Relaxed structures: Fm-3m Ag(100) on Immm Na2PtO2(011)

12 cells of Ag(100) on 6 of Na2PtO2(011), with [03-1] along [100]; the film is strained by +0.9% and −3.1% in the plane and +1.5% along its normal. The learned potential PET-MAD placed the film on the substrate, for up to three pairs of terminations. DFT then relaxed up to 6 Å on each side of the interface, with the rest of the substrate held and the rest of the film rigid, and the same atoms of each slab alone.

The interface (Ag72Na60O60Pt30), relaxed in r2SCAN+rVV10:
222
Lattice="-6.2719 0 0 1.568 -15.5915 0 0 0 44.8" pbc="T T F"
Na -3.136 -15.578 6.657
Na 0 -15.578 6.657
Na -4.704 -10.381 6.657
Na -1.568 -10.381 6.657
Na -3.136 -5.184 6.657
Na 0 -5.184 6.657
O -4.706 -14.081 7.278
O -1.57 -14.081 7.278
O -3.138 -8.884 7.278
O -0.002 -8.884 7.278
O -4.705 -3.686 7.278
O -1.57 -3.686 7.278
Pt -3.139 -12.91 7.882
Pt -0.003 -12.91 7.882
Pt -4.707 -7.713 7.882
Pt -1.571 -7.713 7.882
Pt -3.139 -2.516 7.882
Pt -0.003 -2.516 7.882
O -4.708 -11.724 8.468
O -1.572 -11.724 8.468
O -3.14 -6.527 8.468
O -0.004 -6.527 8.468
O -4.708 -1.329 8.468
O -1.572 -1.329 8.468
Na -4.711 -15.356 9.23
Na -1.575 -15.356 9.23
Na -3.143 -10.159 9.23
Na -0.007 -10.159 9.23
Na -4.711 -4.961 9.23
Na -1.575 -4.961 9.23
Na -4.705 -12.387 10.654
Na -1.569 -12.387 10.654
Na -3.137 -7.19 10.654
Na -0.001 -7.19 10.654
Na -4.705 -1.993 10.654
Na -1.569 -1.993 10.654
O -3.136 -10.837 11.397
O 0 -10.837 11.397
O -4.704 -5.64 11.397
O -1.568 -5.64 11.397
O -3.136 -0.443 11.397
O 0 -0.443 11.397
Pt -3.136 -14.843 11.975
Pt 0 -14.843 11.975
Pt -4.704 -9.646 11.975
Pt -1.568 -9.646 11.975
Pt -3.136 -4.449 11.975
Pt 0 -4.449 11.975
O -4.704 -13.651 12.553
O -1.568 -13.651 12.553
O -3.136 -8.454 12.553
O 0 -8.454 12.553
O -4.704 -3.257 12.553
O -1.568 -3.257 12.553
Na -3.136 -12.117 13.298
Na 0 -12.117 13.298
Na -4.704 -6.92 13.298
Na -1.568 -6.92 13.298
Na -3.136 -1.723 13.298
Na 0 -1.723 13.298
Na -4.704 -14.353 14.735
Na -1.568 -14.353 14.735
Na -3.136 -9.156 14.735
Na 0 -9.156 14.735
Na -4.704 -3.959 14.735
Na -1.568 -3.959 14.735
O -3.136 -12.819 15.48
O 0 -12.819 15.48
O -4.704 -7.622 15.48
O -1.568 -7.622 15.48
O -3.136 -2.425 15.48
O 0 -2.425 15.48
Pt -4.704 -11.628 16.058
Pt -1.568 -11.628 16.058
Pt -3.136 -6.43 16.058
Pt 0 -6.43 16.058
Pt -4.704 -1.233 16.058
Pt -1.568 -1.233 16.058
O -3.136 -10.436 16.637
O 0 -10.436 16.637
O -4.704 -5.239 16.637
O -1.568 -5.239 16.637
O -3.136 -0.042 16.637
O 0 -0.042 16.637
Na -3.136 -14.099 17.381
Na 0 -14.099 17.381
Na -4.704 -8.902 17.381
Na -1.568 -8.902 17.381
Na -3.136 -3.705 17.381
Na 0 -3.705 17.381
Na -3.136 -11.138 18.819
Na 0 -11.138 18.819
Na -4.704 -5.941 18.819
Na -1.568 -5.941 18.819
Na -3.136 -0.744 18.819
Na 0 -0.744 18.819
O -3.136 -14.801 19.563
O 0 -14.801 19.563
O -4.704 -9.604 19.563
O -1.568 -9.604 19.563
O -3.136 -4.407 19.563
O 0 -4.407 19.563
Pt -4.704 -13.61 20.141
Pt -1.568 -13.61 20.141
Pt -3.136 -8.412 20.141
Pt 0 -8.412 20.141
Pt -4.704 -3.215 20.141
Pt -1.568 -3.215 20.141
O -3.136 -12.42 20.711
O 0 -12.422 20.715
O -4.705 -7.232 20.72
O -1.569 -7.232 20.72
O -3.135 -2.03 20.711
O 0.001 -2.033 20.718
Na -4.703 -10.87 21.468
Na -1.565 -10.872 21.476
Na -3.145 -5.682 21.47
Na -0.007 -5.684 21.472
Na -4.701 -0.479 21.473
Na -1.559 -0.481 21.478
Na -3.134 -13.105 22.878
Na 0.007 -13.113 22.888
Na -4.74 -7.955 22.905
Na -1.61 -7.957 22.907
Na 0.02 -2.762 22.897
Na -3.122 -2.75 22.878
O -4.717 -11.533 23.646
O -3.184 -6.384 23.626
O -0.054 -6.388 23.631
O -4.654 -1.188 23.633
O -1.524 -1.194 23.645
O -1.582 -11.544 23.662
Pt -4.754 -5.214 24.241
Pt -6.222 -0.004 24.222
Pt -3.087 -0.007 24.24
Pt -3.15 -10.382 24.303
Pt -0.016 -10.39 24.315
Pt -1.623 -5.219 24.26
O -3.088 -14.41 24.759
O 0.061 -14.421 24.792
O -3.195 -4.043 24.822
O -4.724 -9.228 24.916
O -1.586 -9.225 24.926
O -0.049 -4.073 24.893
Na -4.619 -12.873 25.441
Na -1.482 -12.937 25.438
Na -0.051 -7.662 25.444
Na -4.761 -2.5 25.438
Na -1.63 -2.534 25.419
Na -3.191 -7.687 25.479
Ag -3.952 -10.086 27.585
Ag -0.183 -4.804 27.586
Ag -1.337 -15.325 27.694
Ag -0.151 -11.404 27.782
Ag -1.42 -8.81 27.789
Ag 1.118 -14.033 27.937
Ag -2.643 -6.127 27.86
Ag -3.949 -3.587 27.932
Ag -5.381 -0.968 27.897
Ag -2.684 -12.676 27.966
Ag -5.151 -7.421 27.962
Ag -1.54 -2.242 28.095
Ag 0.482 -9.438 29.841
Ag -3.19 -14.63 29.921
Ag -0.738 -13.317 29.895
Ag -4.543 -11.976 29.88
Ag -2.036 -10.697 29.856
Ag -3.281 -8.156 29.859
Ag -0.815 -6.82 29.865
Ag -4.612 -5.509 29.906
Ag -2.085 -4.268 29.941
Ag -5.89 -2.969 29.923
Ag -3.477 -1.588 29.943
Ag -0.992 -0.293 29.977
Ag -5.203 -7.487 31.945
Ag -1.304 -15.249 31.994
Ag 1.186 -13.939 31.972
Ag -2.611 -12.647 31.955
Ag -0.131 -11.356 31.958
Ag -3.909 -10.063 31.957
Ag -1.412 -8.773 31.952
Ag -2.723 -6.199 31.964
Ag -0.233 -4.896 31.986
Ag -4.021 -3.582 31.98
Ag -1.549 -2.283 31.971
Ag -5.35 -0.977 31.989
Ag -3.186 -14.617 34.026
Ag -0.704 -13.318 34.026
Ag -4.493 -12.019 34.026
Ag -2.01 -10.72 34.026
Ag 0.472 -9.42 34.026
Ag -3.317 -8.121 34.026
Ag -0.834 -6.822 34.026
Ag -4.624 -5.522 34.026
Ag -2.141 -4.223 34.026
Ag -5.93 -2.924 34.026
Ag -3.448 -1.624 34.026
Ag -0.965 -0.325 34.026
Ag -1.299 -15.271 36.105
Ag 1.183 -13.972 36.105
Ag -2.606 -12.673 36.105
Ag -0.123 -11.373 36.105
Ag -3.912 -10.074 36.105
Ag -1.43 -8.775 36.105
Ag -5.219 -7.475 36.105
Ag -2.736 -6.176 36.105
Ag -0.254 -4.877 36.105
Ag -4.043 -3.577 36.105
Ag -1.56 -2.278 36.105
Ag -5.35 -0.979 36.105
Ag -3.195 -14.62 38.145
Ag -0.713 -13.321 38.145
Ag -4.502 -12.022 38.145
Ag -2.019 -10.723 38.145
Ag 0.463 -9.423 38.145
Ag -3.326 -8.124 38.145
Ag -0.843 -6.825 38.145
Ag -4.633 -5.525 38.145
Ag -2.15 -4.226 38.145
Ag -5.939 -2.927 38.145
Ag -3.456 -1.627 38.145
Ag -0.974 -0.328 38.145

The strained slab of Fm-3m Ag(100) alone (Ag72), relaxed in r2SCAN+rVV10:
72
Lattice="-6.2719 0 0 1.568 -15.5915 0 0 0 24" pbc="T T F"
Ag -1.294 -15.266 6.843
Ag 1.189 -13.966 6.843
Ag -2.6 -12.667 6.843
Ag -0.117 -11.368 6.843
Ag -3.907 -10.069 6.843
Ag -1.424 -8.769 6.843
Ag -5.213 -7.47 6.843
Ag -2.731 -6.171 6.843
Ag -0.248 -4.871 6.843
Ag -4.037 -3.572 6.843
Ag -1.555 -2.273 6.843
Ag -5.344 -0.974 6.843
Ag -3.187 -14.617 8.884
Ag -0.704 -13.317 8.884
Ag -4.493 -12.018 8.884
Ag -2.011 -10.719 8.884
Ag 0.472 -9.42 8.884
Ag -3.317 -8.12 8.884
Ag -0.835 -6.821 8.884
Ag -4.624 -5.522 8.884
Ag -2.142 -4.222 8.884
Ag -5.931 -2.923 8.884
Ag -3.448 -1.624 8.884
Ag -0.965 -0.325 8.884
Ag -1.29 -15.266 10.963
Ag 1.193 -13.967 10.963
Ag -2.596 -12.668 10.963
Ag -0.114 -11.368 10.963
Ag -3.903 -10.069 10.963
Ag -1.42 -8.77 10.963
Ag -5.21 -7.47 10.963
Ag -2.727 -6.171 10.963
Ag -0.245 -4.872 10.963
Ag -4.034 -3.573 10.963
Ag -1.551 -2.273 10.963
Ag -5.34 -0.974 10.963
Ag -3.182 -14.616 13.037
Ag -0.699 -13.317 13.037
Ag -4.489 -12.017 13.037
Ag -2.006 -10.718 13.037
Ag 0.477 -9.419 13.037
Ag -3.313 -8.12 13.037
Ag -0.83 -6.82 13.037
Ag -4.619 -5.521 13.037
Ag -2.137 -4.222 13.037
Ag -5.926 -2.922 13.037
Ag -3.443 -1.623 13.037
Ag -0.961 -0.324 13.037
Ag -1.295 -15.27 15.116
Ag 1.188 -13.97 15.116
Ag -2.601 -12.671 15.116
Ag -0.119 -11.372 15.116
Ag -3.908 -10.072 15.116
Ag -1.425 -8.773 15.116
Ag -5.215 -7.474 15.116
Ag -2.732 -6.175 15.116
Ag -0.249 -4.875 15.116
Ag -4.039 -3.576 15.116
Ag -1.556 -2.277 15.116
Ag -5.345 -0.977 15.116
Ag -3.191 -14.619 17.157
Ag -0.708 -13.32 17.157
Ag -4.497 -12.02 17.157
Ag -2.015 -10.721 17.157
Ag 0.468 -9.422 17.157
Ag -3.321 -8.122 17.157
Ag -0.839 -6.823 17.157
Ag -4.628 -5.524 17.157
Ag -2.146 -4.224 17.157
Ag -5.935 -2.925 17.157
Ag -3.452 -1.626 17.157
Ag -0.969 -0.327 17.157
